Relaxed structures from a DFT study of these cases:
- a 2-atom Co cluster on Ta(110)
- a single Co adatom on Ta(110)
- a 3-atom Co cluster on Ta(110)
- a 4-atom Co cluster on Ta(110)
- a 5-atom Co cluster on Ta(110)
- a 6-atom Co cluster on Ta(110)

They can include metastable forms and reference structures, such as a clean host or a free molecule. Learned potentials proposed many of the starting structures, and made any amorphous part.

A slab (Co4Ta96, net moment 4.7 μB), relaxed in r2SCAN+rVV10 with the first 48 atoms held:
100
Lattice="11.4114 -8.0691 0 7.6076 10.7588 0 0 0 25.5" pbc="T T F"
Ta 7.608 -5.379 2
Ta 10.46 -5.379 2
Ta 3.804 -2.69 2
Ta 6.657 -2.69 2
Ta 9.51 -2.69 2
Ta 12.362 -2.69 2
Ta 0 0 2
Ta 2.853 0 2
Ta 5.706 0 2
Ta 8.559 0 2
Ta 11.411 0 2
Ta 14.264 0 2
Ta 1.902 2.69 2
Ta 4.755 2.69 2
Ta 7.608 2.69 2
Ta 10.46 2.69 2
Ta 13.313 2.69 2
Ta 16.166 2.69 2
Ta 3.804 5.379 2
Ta 6.657 5.379 2
Ta 9.51 5.379 2
Ta 12.362 5.379 2
Ta 5.706 8.069 2
Ta 8.559 8.069 2
Ta 9.51 -6.724 4.329
Ta 5.706 -4.035 4.329
Ta 8.559 -4.035 4.329
Ta 11.411 -4.035 4.329
Ta 1.902 -1.345 4.329
Ta 4.755 -1.345 4.329
Ta 7.608 -1.345 4.329
Ta 10.46 -1.345 4.329
Ta 13.313 -1.345 4.329
Ta 0.951 1.345 4.329
Ta 3.804 1.345 4.329
Ta 6.657 1.345 4.329
Ta 9.51 1.345 4.329
Ta 12.362 1.345 4.329
Ta 15.215 1.345 4.329
Ta 2.853 4.035 4.329
Ta 5.706 4.035 4.329
Ta 8.559 4.035 4.329
Ta 11.411 4.035 4.329
Ta 14.264 4.035 4.329
Ta 4.755 6.724 4.329
Ta 7.608 6.724 4.329
Ta 10.46 6.724 4.329
Ta 6.657 9.414 4.329
Ta 7.617 -5.361 6.631
Ta 10.47 -5.367 6.626
Ta 6.653 -2.693 6.641
Ta 9.509 -2.689 6.634
Ta 12.354 -2.702 6.625
Ta 0.015 0.014 6.631
Ta 2.852 -0.005 6.642
Ta 5.706 0 6.631
Ta 8.56 0.005 6.641
Ta 11.397 -0.015 6.631
Ta 14.254 -0.015 6.607
Ta 1.903 2.689 6.633
Ta 4.759 2.693 6.642
Ta 13.312 2.69 6.649
Ta 16.177 2.705 6.607
Ta 3.796 5.361 6.631
Ta 5.707 8.068 6.65
Ta 7.614 2.697 6.655
Ta 10.465 2.695 6.671
Ta 6.661 5.385 6.67
Ta 9.51 5.379 6.664
Ta 12.359 5.374 6.67
Ta 8.555 8.064 6.67
Ta 11.406 8.061 6.655
Ta 9.527 -6.701 8.908
Ta 5.681 -4.01 8.895
Ta 8.55 -4.012 8.89
Ta 11.411 -4.034 8.876
Ta 1.933 -1.362 8.894
Ta 13.297 -1.369 8.908
Ta 4.763 -1.332 8.871
Ta 7.613 -1.349 8.874
Ta 10.437 -1.345 8.89
Ta 0.975 1.345 8.89
Ta 3.799 1.349 8.874
Ta 6.648 1.333 8.871
Ta 12.324 1.306 8.92
Ta 15.215 1.345 8.871
Ta 9.479 1.36 8.895
Ta 2.861 4.011 8.89
Ta 5.732 4.011 8.894
Ta 8.569 4.048 8.907
Ta 14.288 4.084 8.919
Ta 4.734 6.675 8.921
Ta 10.451 6.71 8.907
Ta 6.697 9.45 8.921
Ta 11.441 4.014 8.963
Ta 7.582 6.742 8.963
Co 14.304 0.053 10.694
Co 16.821 0.21 10.734
Co 13.607 2.48 10.726
Co 16.128 2.635 10.695

A slab (Co4Ta96, net moment 6 μB), relaxed in r2SCAN+rVV10 with the first 48 atoms held:
100
Lattice="11.4114 -8.0691 0 7.6076 10.7588 0 0 0 25.5" pbc="T T F"
Ta 7.608 -5.379 2
Ta 10.46 -5.379 2
Ta 3.804 -2.69 2
Ta 6.657 -2.69 2
Ta 9.51 -2.69 2
Ta 12.362 -2.69 2
Ta 0 0 2
Ta 2.853 0 2
Ta 5.706 0 2
Ta 8.559 0 2
Ta 11.411 0 2
Ta 14.264 0 2
Ta 1.902 2.69 2
Ta 4.755 2.69 2
Ta 7.608 2.69 2
Ta 10.46 2.69 2
Ta 13.313 2.69 2
Ta 16.166 2.69 2
Ta 3.804 5.379 2
Ta 6.657 5.379 2
Ta 9.51 5.379 2
Ta 12.362 5.379 2
Ta 5.706 8.069 2
Ta 8.559 8.069 2
Ta 9.51 -6.724 4.329
Ta 5.706 -4.035 4.329
Ta 8.559 -4.035 4.329
Ta 11.411 -4.035 4.329
Ta 1.902 -1.345 4.329
Ta 4.755 -1.345 4.329
Ta 7.608 -1.345 4.329
Ta 10.46 -1.345 4.329
Ta 13.313 -1.345 4.329
Ta 0.951 1.345 4.329
Ta 3.804 1.345 4.329
Ta 6.657 1.345 4.329
Ta 9.51 1.345 4.329
Ta 12.362 1.345 4.329
Ta 15.215 1.345 4.329
Ta 2.853 4.035 4.329
Ta 5.706 4.035 4.329
Ta 8.559 4.035 4.329
Ta 11.411 4.035 4.329
Ta 14.264 4.035 4.329
Ta 4.755 6.724 4.329
Ta 7.608 6.724 4.329
Ta 10.46 6.724 4.329
Ta 6.657 9.414 4.329
Ta 10.473 -5.362 6.62
Ta 6.652 -2.698 6.647
Ta 9.506 -2.692 6.638
Ta 12.348 -2.709 6.61
Ta 0.018 0.014 6.642
Ta 2.867 0.022 6.613
Ta 5.705 -0.001 6.636
Ta 8.56 0.001 6.635
Ta 14.245 -0.029 6.598
Ta 1.905 2.691 6.634
Ta 4.76 2.696 6.64
Ta 7.615 2.69 6.646
Ta 16.19 2.716 6.604
Ta 3.796 5.365 6.633
Ta 6.644 5.362 6.631
Ta 5.707 8.072 6.643
Ta 8.554 8.068 6.638
Ta 11.409 0.001 6.653
Ta 10.469 2.693 6.661
Ta 13.318 2.688 6.681
Ta 9.508 5.38 6.677
Ta 12.359 5.374 6.667
Ta 15.209 5.378 6.657
Ta 11.406 8.062 6.667
Ta 15.191 1.353 8.836
Ta 9.535 -6.646 8.886
Ta 8.537 -4.014 8.888
Ta 11.421 -4.037 8.879
Ta 13.249 -1.403 8.878
Ta 1.958 -1.309 8.864
Ta 4.789 -1.347 8.891
Ta 7.613 -1.345 8.875
Ta 10.438 -1.341 8.896
Ta 6.643 1.336 8.867
Ta 9.511 1.338 8.88
Ta 0.964 1.355 8.91
Ta 3.8 1.358 8.876
Ta 2.869 4.027 8.895
Ta 5.731 4.022 8.905
Ta 8.585 3.995 8.913
Ta 11.417 4.048 8.905
Ta 7.572 6.649 8.926
Ta 13.3 6.706 8.897
Ta 16.12 -1.342 8.962
Ta 12.368 1.314 8.962
Ta 14.299 4.025 8.974
Ta 10.419 6.755 8.968
Ta 6.687 9.441 8.986
Co 8.284 8.207 10.638
Co 14.539 -0.079 10.682
Co 16.324 2.443 10.674
Co 17.1 0.047 10.848

A slab (Co4Ta96, net moment 4 μB), relaxed in RPBE with the first 48 atoms held:
100
Lattice="11.5673 -8.1793 0 7.7115 10.9058 0 0 0 25.8483" pbc="T T F"
Ta 7.712 -5.453 2.027
Ta 10.603 -5.452 2.027
Ta 3.856 -2.727 2.027
Ta 6.748 -2.727 2.027
Ta 9.64 -2.727 2.027
Ta 12.531 -2.727 2.027
Ta 0 0 2.027
Ta 2.892 0 2.027
Ta 5.784 0 2.027
Ta 8.676 0 2.027
Ta 11.567 0 2.027
Ta 14.459 0 2.027
Ta 1.928 2.727 2.027
Ta 4.82 2.727 2.027
Ta 7.712 2.727 2.027
Ta 10.603 2.727 2.027
Ta 13.495 2.727 2.027
Ta 16.387 2.727 2.027
Ta 3.856 5.452 2.027
Ta 6.748 5.452 2.027
Ta 9.64 5.452 2.027
Ta 12.531 5.452 2.027
Ta 5.784 8.179 2.027
Ta 8.676 8.179 2.027
Ta 9.64 -6.816 4.388
Ta 5.784 -4.09 4.388
Ta 8.676 -4.09 4.388
Ta 11.567 -4.09 4.388
Ta 1.928 -1.363 4.388
Ta 4.82 -1.363 4.388
Ta 7.712 -1.363 4.388
Ta 10.603 -1.363 4.388
Ta 13.495 -1.363 4.388
Ta 0.964 1.363 4.388
Ta 3.856 1.363 4.388
Ta 6.748 1.363 4.388
Ta 9.64 1.363 4.388
Ta 12.531 1.363 4.388
Ta 15.423 1.363 4.388
Ta 2.892 4.09 4.388
Ta 5.784 4.09 4.388
Ta 8.676 4.09 4.388
Ta 11.567 4.09 4.388
Ta 14.459 4.09 4.388
Ta 4.82 6.816 4.388
Ta 7.712 6.816 4.388
Ta 10.603 6.816 4.388
Ta 6.748 9.542 4.388
Ta 7.721 -5.436 6.727
Ta 10.614 -5.437 6.716
Ta 6.742 -2.73 6.735
Ta 9.637 -2.725 6.73
Ta 12.52 -2.742 6.716
Ta 0.013 0.015 6.726
Ta 2.89 -0.006 6.734
Ta 5.784 0 6.722
Ta 8.677 0.006 6.734
Ta 11.554 -0.015 6.727
Ta 14.443 -0.023 6.689
Ta 17.346 0.003 6.73
Ta 1.93 2.725 6.73
Ta 4.825 2.73 6.734
Ta 7.718 2.735 6.749
Ta 13.5 2.723 6.73
Ta 16.404 2.75 6.689
Ta 3.846 5.435 6.726
Ta 11.561 8.171 6.749
Ta 10.61 2.731 6.763
Ta 12.529 5.445 6.763
Ta 6.75 5.461 6.763
Ta 9.64 5.453 6.757
Ta 8.669 8.175 6.763
Ta 9.661 -6.785 9.02
Ta 8.66 -4.073 9
Ta 11.568 -4.09 8.986
Ta 7.715 -1.366 8.985
Ta 10.583 -1.354 9
Ta 13.473 -1.394 9.02
Ta 16.365 -1.391 9.046
Ta 4.83 -1.348 8.982
Ta 6.737 1.348 8.982
Ta 12.512 1.333 9.046
Ta 0.984 1.354 9
Ta 3.852 1.366 8.984
Ta 9.612 1.386 9.006
Ta 15.423 1.363 8.961
Ta 18.333 1.393 9.046
Ta 2.908 4.074 9
Ta 5.815 4.072 9.006
Ta 8.689 4.109 9.016
Ta 14.481 4.117 9.047
Ta 10.59 6.797 9.016
Ta 13.464 6.834 9.006
Ta 9.666 9.519 9.007
Ta 11.593 4.072 9.08
Ta 7.686 6.834 9.081
Co 14.51 0.063 10.802
Co 17.06 0.206 10.837
Co 13.793 2.514 10.836
Co 16.344 2.658 10.802

A slab (Co5Ta96, net moment 6.9 μB), relaxed in r2SCAN+rVV10 with the first 48 atoms held:
101
Lattice="11.4114 -8.0691 0 7.6076 10.7588 0 0 0 25.5" pbc="T T F"
Ta 7.608 -5.379 2
Ta 10.46 -5.379 2
Ta 3.804 -2.69 2
Ta 6.657 -2.69 2
Ta 9.51 -2.69 2
Ta 12.362 -2.69 2
Ta 0 0 2
Ta 2.853 0 2
Ta 5.706 0 2
Ta 8.559 0 2
Ta 11.411 0 2
Ta 14.264 0 2
Ta 1.902 2.69 2
Ta 4.755 2.69 2
Ta 7.608 2.69 2
Ta 10.46 2.69 2
Ta 13.313 2.69 2
Ta 16.166 2.69 2
Ta 3.804 5.379 2
Ta 6.657 5.379 2
Ta 9.51 5.379 2
Ta 12.362 5.379 2
Ta 5.706 8.069 2
Ta 8.559 8.069 2
Ta 9.51 -6.724 4.329
Ta 5.706 -4.035 4.329
Ta 8.559 -4.035 4.329
Ta 11.411 -4.035 4.329
Ta 1.902 -1.345 4.329
Ta 4.755 -1.345 4.329
Ta 7.608 -1.345 4.329
Ta 10.46 -1.345 4.329
Ta 13.313 -1.345 4.329
Ta 0.951 1.345 4.329
Ta 3.804 1.345 4.329
Ta 6.657 1.345 4.329
Ta 9.51 1.345 4.329
Ta 12.362 1.345 4.329
Ta 15.215 1.345 4.329
Ta 2.853 4.035 4.329
Ta 5.706 4.035 4.329
Ta 8.559 4.035 4.329
Ta 11.411 4.035 4.329
Ta 14.264 4.035 4.329
Ta 4.755 6.724 4.329
Ta 7.608 6.724 4.329
Ta 10.46 6.724 4.329
Ta 6.657 9.414 4.329
Ta 7.616 -5.361 6.634
Ta 10.475 -5.363 6.616
Ta 6.653 -2.691 6.636
Ta 9.511 -2.687 6.635
Ta 12.355 -2.704 6.627
Ta 0.009 0.01 6.64
Ta 2.85 -0.006 6.639
Ta 5.707 0 6.633
Ta 8.562 0.009 6.646
Ta 11.393 -0.008 6.632
Ta 14.245 -0.03 6.603
Ta 1.902 2.688 6.63
Ta 4.742 2.67 6.615
Ta 13.312 2.689 6.646
Ta 16.187 2.716 6.599
Ta 3.798 5.359 6.639
Ta 6.659 5.384 6.643
Ta 5.706 8.07 6.65
Ta 8.575 8.087 6.632
Ta 7.615 2.701 6.672
Ta 10.465 2.698 6.679
Ta 9.509 5.381 6.682
Ta 12.359 5.369 6.675
Ta 11.41 8.059 6.652
Ta 15.201 1.347 8.833
Ta 9.558 -6.667 8.896
Ta 5.691 -4.013 8.892
Ta 8.555 -4.015 8.893
Ta 11.421 -4.039 8.881
Ta 1.933 -1.356 8.9
Ta 7.61 -1.351 8.874
Ta 13.283 -1.388 8.912
Ta 4.763 -1.33 8.869
Ta 10.439 -1.34 8.885
Ta 0.969 1.34 8.891
Ta 3.796 1.341 8.88
Ta 6.669 1.315 8.892
Ta 12.341 1.3 8.931
Ta 9.495 1.371 8.908
Ta 2.847 4.021 8.904
Ta 5.69 3.963 8.869
Ta 14.301 4.073 8.929
Ta 10.487 6.703 8.928
Ta 7.656 6.788 8.926
Ta 18.065 1.384 8.982
Ta 11.443 3.996 8.974
Ta 8.523 4.082 8.979
Ta 4.752 6.675 8.983
Co 14.478 0.041 10.697
Co 13.613 2.471 10.731
Co 16.181 2.507 10.686
Co 6.413 5.612 10.666
Co 16.998 0.047 10.83

A slab (Co5Ta96, net moment 7 μB), relaxed in r2SCAN+rVV10 with the first 48 atoms held:
101
Lattice="11.4114 -8.0691 0 7.6076 10.7588 0 0 0 25.5" pbc="T T F"
Ta 7.608 -5.379 2
Ta 10.46 -5.379 2
Ta 3.804 -2.69 2
Ta 6.657 -2.69 2
Ta 9.51 -2.69 2
Ta 12.362 -2.69 2
Ta 0 0 2
Ta 2.853 0 2
Ta 5.706 0 2
Ta 8.559 0 2
Ta 11.411 0 2
Ta 14.264 0 2
Ta 1.902 2.69 2
Ta 4.755 2.69 2
Ta 7.608 2.69 2
Ta 10.46 2.69 2
Ta 13.313 2.69 2
Ta 16.166 2.69 2
Ta 3.804 5.379 2
Ta 6.657 5.379 2
Ta 9.51 5.379 2
Ta 12.362 5.379 2
Ta 5.706 8.069 2
Ta 8.559 8.069 2
Ta 9.51 -6.724 4.329
Ta 5.706 -4.035 4.329
Ta 8.559 -4.035 4.329
Ta 11.411 -4.035 4.329
Ta 1.902 -1.345 4.329
Ta 4.755 -1.345 4.329
Ta 7.608 -1.345 4.329
Ta 10.46 -1.345 4.329
Ta 13.313 -1.345 4.329
Ta 0.951 1.345 4.329
Ta 3.804 1.345 4.329
Ta 6.657 1.345 4.329
Ta 9.51 1.345 4.329
Ta 12.362 1.345 4.329
Ta 15.215 1.345 4.329
Ta 2.853 4.035 4.329
Ta 5.706 4.035 4.329
Ta 8.559 4.035 4.329
Ta 11.411 4.035 4.329
Ta 14.264 4.035 4.329
Ta 4.755 6.724 4.329
Ta 7.608 6.724 4.329
Ta 10.46 6.724 4.329
Ta 6.657 9.414 4.329
Ta 11.424 -8.048 6.613
Ta 10.458 -5.376 6.642
Ta 13.298 -5.391 6.626
Ta 6.659 -2.689 6.641
Ta 9.514 -2.685 6.649
Ta 2.848 -0.01 6.635
Ta 5.699 -0.019 6.625
Ta 17.129 0.024 6.606
Ta 4.749 2.67 6.611
Ta 7.611 2.69 6.648
Ta 3.783 5.353 6.609
Ta 6.666 5.393 6.618
Ta 9.524 5.391 6.637
Ta 12.363 5.372 6.645
Ta 15.213 5.376 6.636
Ta 8.569 8.081 6.636
Ta 11.41 8.066 6.64
Ta 12.36 -2.685 6.665
Ta 8.565 0.005 6.672
Ta 11.414 0.002 6.67
Ta 14.262 -0.005 6.682
Ta 10.462 2.685 6.674
Ta 13.312 2.681 6.66
Ta 16.164 2.689 6.652
Ta 9.496 -6.713 8.897
Ta 12.35 -6.719 8.89
Ta 14.206 -4.091 8.915
Ta 5.702 -4.022 8.868
Ta 8.552 -4.046 8.873
Ta 11.375 -4.022 8.897
Ta 4.756 -1.353 8.891
Ta 7.629 -1.379 8.897
Ta 10.469 -1.334 8.903
Ta 16.132 -1.332 8.854
Ta 3.807 1.336 8.915
Ta 6.634 1.29 8.915
Ta 12.357 1.341 8.91
Ta 18.102 1.42 8.874
Ta 5.709 4.024 8.889
Ta 11.45 4.019 8.905
Ta 14.267 4.036 8.881
Ta 8.607 4.071 8.925
Ta 10.478 6.711 8.9
Ta 7.593 6.761 8.948
Ta 9.523 9.399 8.896
Ta 13.323 -1.37 8.981
Ta 15.25 1.347 8.958
Ta 9.477 1.367 8.969
Co 7.298 2.913 10.708
Co 4.076 5.218 10.705
Co 5.917 7.812 10.685
Co 4.834 2.782 10.795
Co 6.536 5.328 10.845

A slab (Co5Ta96, net moment 6.8 μB), relaxed in r2SCAN+rVV10 with the first 48 atoms held:
101
Lattice="11.4114 -8.0691 0 7.6076 10.7588 0 0 0 25.5" pbc="T T F"
Ta 7.608 -5.379 2
Ta 10.46 -5.379 2
Ta 3.804 -2.69 2
Ta 6.657 -2.69 2
Ta 9.51 -2.69 2
Ta 12.362 -2.69 2
Ta 0 0 2
Ta 2.853 0 2
Ta 5.706 0 2
Ta 8.559 0 2
Ta 11.411 0 2
Ta 14.264 0 2
Ta 1.902 2.69 2
Ta 4.755 2.69 2
Ta 7.608 2.69 2
Ta 10.46 2.69 2
Ta 13.313 2.69 2
Ta 16.166 2.69 2
Ta 3.804 5.379 2
Ta 6.657 5.379 2
Ta 9.51 5.379 2
Ta 12.362 5.379 2
Ta 5.706 8.069 2
Ta 8.559 8.069 2
Ta 9.51 -6.724 4.329
Ta 5.706 -4.035 4.329
Ta 8.559 -4.035 4.329
Ta 11.411 -4.035 4.329
Ta 1.902 -1.345 4.329
Ta 4.755 -1.345 4.329
Ta 7.608 -1.345 4.329
Ta 10.46 -1.345 4.329
Ta 13.313 -1.345 4.329
Ta 0.951 1.345 4.329
Ta 3.804 1.345 4.329
Ta 6.657 1.345 4.329
Ta 9.51 1.345 4.329
Ta 12.362 1.345 4.329
Ta 15.215 1.345 4.329
Ta 2.853 4.035 4.329
Ta 5.706 4.035 4.329
Ta 8.559 4.035 4.329
Ta 11.411 4.035 4.329
Ta 14.264 4.035 4.329
Ta 4.755 6.724 4.329
Ta 7.608 6.724 4.329
Ta 10.46 6.724 4.329
Ta 6.657 9.414 4.329
Ta 13.315 -5.364 6.639
Ta 12.354 -2.69 6.64
Ta 15.205 -2.682 6.629
Ta 2.859 0.008 6.612
Ta 5.721 0.007 6.638
Ta 8.561 -0.008 6.64
Ta 11.412 0 6.631
Ta 14.262 0.008 6.64
Ta 17.103 -0.006 6.639
Ta 4.772 2.714 6.608
Ta 7.618 2.683 6.629
Ta 10.469 2.69 6.64
Ta 6.64 5.356 6.608
Ta 9.508 5.363 6.638
Ta 8.553 8.061 6.612
Ta 7.608 -5.379 6.668
Ta 10.456 -5.389 6.672
Ta 3.805 -2.691 6.661
Ta 6.65 -2.697 6.673
Ta 9.503 -2.699 6.656
Ta 0 0 6.663
Ta 13.32 2.699 6.656
Ta 16.173 2.697 6.672
Ta 12.367 5.388 6.673
Ta 3.863 1.43 8.821
Ta 7.548 6.64 8.821
Ta 12.384 -6.666 8.93
Ta 8.547 -4.051 8.907
Ta 11.382 -4.009 8.899
Ta 14.242 -3.99 8.889
Ta 7.643 -1.364 8.9
Ta 1.903 -1.345 8.929
Ta 4.804 -1.305 8.928
Ta 10.468 -1.335 8.872
Ta 13.31 -1.343 8.877
Ta 16.117 -1.339 8.889
Ta 6.705 1.339 8.889
Ta 9.512 1.344 8.878
Ta 12.355 1.335 8.872
Ta 18.02 1.304 8.93
Ta 15.181 1.364 8.899
Ta 5.705 4.035 8.881
Ta 8.58 3.991 8.889
Ta 11.441 4.008 8.9
Ta 14.276 4.051 8.907
Ta 10.44 6.665 8.928
Ta 9.544 -6.749 8.97
Ta 5.673 -4.011 8.971
Co 2.902 0.061 10.655
Co 8.519 8.002 10.656
Co 3.449 -2.438 10.754
Co 0.363 -0.257 10.757
Co 1.907 -1.348 12.189

A slab (Co5Ta96, net moment 8.4 μB), relaxed in r2SCAN+rVV10 with the first 48 atoms held:
101
Lattice="11.4114 -8.0691 0 7.6076 10.7588 0 0 0 25.5" pbc="T T F"
Ta 7.608 -5.379 2
Ta 10.46 -5.379 2
Ta 3.804 -2.69 2
Ta 6.657 -2.69 2
Ta 9.51 -2.69 2
Ta 12.362 -2.69 2
Ta 0 0 2
Ta 2.853 0 2
Ta 5.706 0 2
Ta 8.559 0 2
Ta 11.411 0 2
Ta 14.264 0 2
Ta 1.902 2.69 2
Ta 4.755 2.69 2
Ta 7.608 2.69 2
Ta 10.46 2.69 2
Ta 13.313 2.69 2
Ta 16.166 2.69 2
Ta 3.804 5.379 2
Ta 6.657 5.379 2
Ta 9.51 5.379 2
Ta 12.362 5.379 2
Ta 5.706 8.069 2
Ta 8.559 8.069 2
Ta 9.51 -6.724 4.329
Ta 5.706 -4.035 4.329
Ta 8.559 -4.035 4.329
Ta 11.411 -4.035 4.329
Ta 1.902 -1.345 4.329
Ta 4.755 -1.345 4.329
Ta 7.608 -1.345 4.329
Ta 10.46 -1.345 4.329
Ta 13.313 -1.345 4.329
Ta 0.951 1.345 4.329
Ta 3.804 1.345 4.329
Ta 6.657 1.345 4.329
Ta 9.51 1.345 4.329
Ta 12.362 1.345 4.329
Ta 15.215 1.345 4.329
Ta 2.853 4.035 4.329
Ta 5.706 4.035 4.329
Ta 8.559 4.035 4.329
Ta 11.411 4.035 4.329
Ta 14.264 4.035 4.329
Ta 4.755 6.724 4.329
Ta 7.608 6.724 4.329
Ta 10.46 6.724 4.329
Ta 6.657 9.414 4.329
Ta 10.466 -5.359 6.63
Ta 9.499 -2.689 6.641
Ta 12.348 -2.68 6.624
Ta 0.001 0.002 6.621
Ta 2.87 0.012 6.63
Ta 5.71 -0.01 6.641
Ta 8.559 0 6.631
Ta 11.407 0.01 6.641
Ta 14.247 -0.012 6.63
Ta 1.925 2.722 6.597
Ta 4.769 2.68 6.624
Ta 7.619 2.689 6.641
Ta 3.781 5.347 6.597
Ta 6.652 5.359 6.63
Ta 5.704 8.067 6.621
Ta 6.648 -2.703 6.658
Ta 10.47 2.703 6.658
Ta 13.326 2.695 6.679
Ta 16.17 2.687 6.662
Ta 9.51 5.394 6.679
Ta 12.362 5.38 6.671
Ta 15.215 5.366 6.679
Ta 8.555 8.072 6.662
Ta 11.398 8.064 6.679
Ta 1.022 1.445 8.794
Ta 4.684 6.625 8.794
Ta 9.559 -6.651 8.924
Ta 8.531 -4.014 8.905
Ta 11.39 -3.988 8.89
Ta 4.783 -1.364 8.905
Ta 1.955 -1.274 8.924
Ta 7.614 -1.335 8.871
Ta 10.458 -1.343 8.88
Ta 13.263 -1.34 8.89
Ta 3.855 1.34 8.89
Ta 6.66 1.343 8.88
Ta 9.503 1.335 8.871
Ta 15.162 1.274 8.924
Ta 12.334 1.364 8.905
Ta 2.853 4.035 8.88
Ta 5.727 3.988 8.89
Ta 8.586 4.014 8.905
Ta 11.428 4.059 8.905
Ta 7.559 6.651 8.924
Ta 13.296 6.7 8.905
Ta 14.33 3.988 8.992
Ta 10.394 6.771 8.992
Ta 6.656 9.414 9.006
Co 0.102 0.146 10.688
Co 16.416 2.513 10.744
Co 5.603 7.924 10.688
Co 8.307 8.247 10.744
Co 6.656 9.415 11.968

A slab (Co5Ta96, net moment 4.8 μB), relaxed in RPBE with the first 48 atoms held:
101
Lattice="11.5673 -8.1793 0 7.7115 10.9058 0 0 0 25.8483" pbc="T T F"
Ta 7.712 -5.453 2.027
Ta 10.603 -5.452 2.027
Ta 3.856 -2.727 2.027
Ta 6.748 -2.727 2.027
Ta 9.64 -2.727 2.027
Ta 12.531 -2.727 2.027
Ta 0 0 2.027
Ta 2.892 0 2.027
Ta 5.784 0 2.027
Ta 8.676 0 2.027
Ta 11.567 0 2.027
Ta 14.459 0 2.027
Ta 1.928 2.727 2.027
Ta 4.82 2.727 2.027
Ta 7.712 2.727 2.027
Ta 10.603 2.727 2.027
Ta 13.495 2.727 2.027
Ta 16.387 2.727 2.027
Ta 3.856 5.452 2.027
Ta 6.748 5.452 2.027
Ta 9.64 5.452 2.027
Ta 12.531 5.452 2.027
Ta 5.784 8.179 2.027
Ta 8.676 8.179 2.027
Ta 9.64 -6.816 4.388
Ta 5.784 -4.09 4.388
Ta 8.676 -4.09 4.388
Ta 11.567 -4.09 4.388
Ta 1.928 -1.363 4.388
Ta 4.82 -1.363 4.388
Ta 7.712 -1.363 4.388
Ta 10.603 -1.363 4.388
Ta 13.495 -1.363 4.388
Ta 0.964 1.363 4.388
Ta 3.856 1.363 4.388
Ta 6.748 1.363 4.388
Ta 9.64 1.363 4.388
Ta 12.531 1.363 4.388
Ta 15.423 1.363 4.388
Ta 2.892 4.09 4.388
Ta 5.784 4.09 4.388
Ta 8.676 4.09 4.388
Ta 11.567 4.09 4.388
Ta 14.459 4.09 4.388
Ta 4.82 6.816 4.388
Ta 7.712 6.816 4.388
Ta 10.603 6.816 4.388
Ta 6.748 9.542 4.388
Ta 7.717 -5.436 6.729
Ta 10.611 -5.438 6.717
Ta 6.742 -2.728 6.728
Ta 9.637 -2.724 6.729
Ta 12.52 -2.739 6.722
Ta 0.013 0.017 6.723
Ta 2.89 -0.006 6.735
Ta 5.787 0 6.723
Ta 8.679 0.009 6.74
Ta 11.555 -0.008 6.729
Ta 14.446 -0.031 6.698
Ta 17.351 0.003 6.724
Ta 1.926 2.724 6.727
Ta 4.811 2.713 6.713
Ta 13.498 2.723 6.731
Ta 16.407 2.753 6.686
Ta 3.844 5.43 6.734
Ta 6.747 5.457 6.721
Ta 8.684 8.196 6.731
Ta 11.563 8.169 6.746
Ta 7.72 2.738 6.766
Ta 10.608 2.734 6.772
Ta 12.528 5.444 6.769
Ta 9.637 5.452 6.773
Ta 9.657 -6.78 9.031
Ta 5.763 -4.066 9.002
Ta 8.662 -4.073 9.005
Ta 11.564 -4.089 8.99
Ta 14.438 -4.108 9.012
Ta 7.709 -1.37 8.985
Ta 10.577 -1.355 8.995
Ta 13.457 -1.392 9.041
Ta 4.825 -1.344 8.979
Ta 6.762 1.328 8.998
Ta 0.981 1.353 8.999
Ta 3.856 1.369 8.986
Ta 9.628 1.395 9.019
Ta 15.431 1.377 8.956
Ta 5.787 4.052 9.002
Ta 10.62 6.786 9.029
Ta 7.718 6.854 9.049
Ta 9.661 9.518 9.011
Ta 12.526 1.335 9.056
Ta 18.321 1.41 9.057
Ta 8.654 4.13 9.091
Ta 11.592 4.056 9.089
Ta 14.483 4.115 9.054
Ta 4.803 6.776 9.088
Co 6.508 5.649 10.747
Co 14.587 0.086 10.814
Co 17.146 0.112 10.849
Co 13.796 2.516 10.849
Co 16.345 2.614 10.812
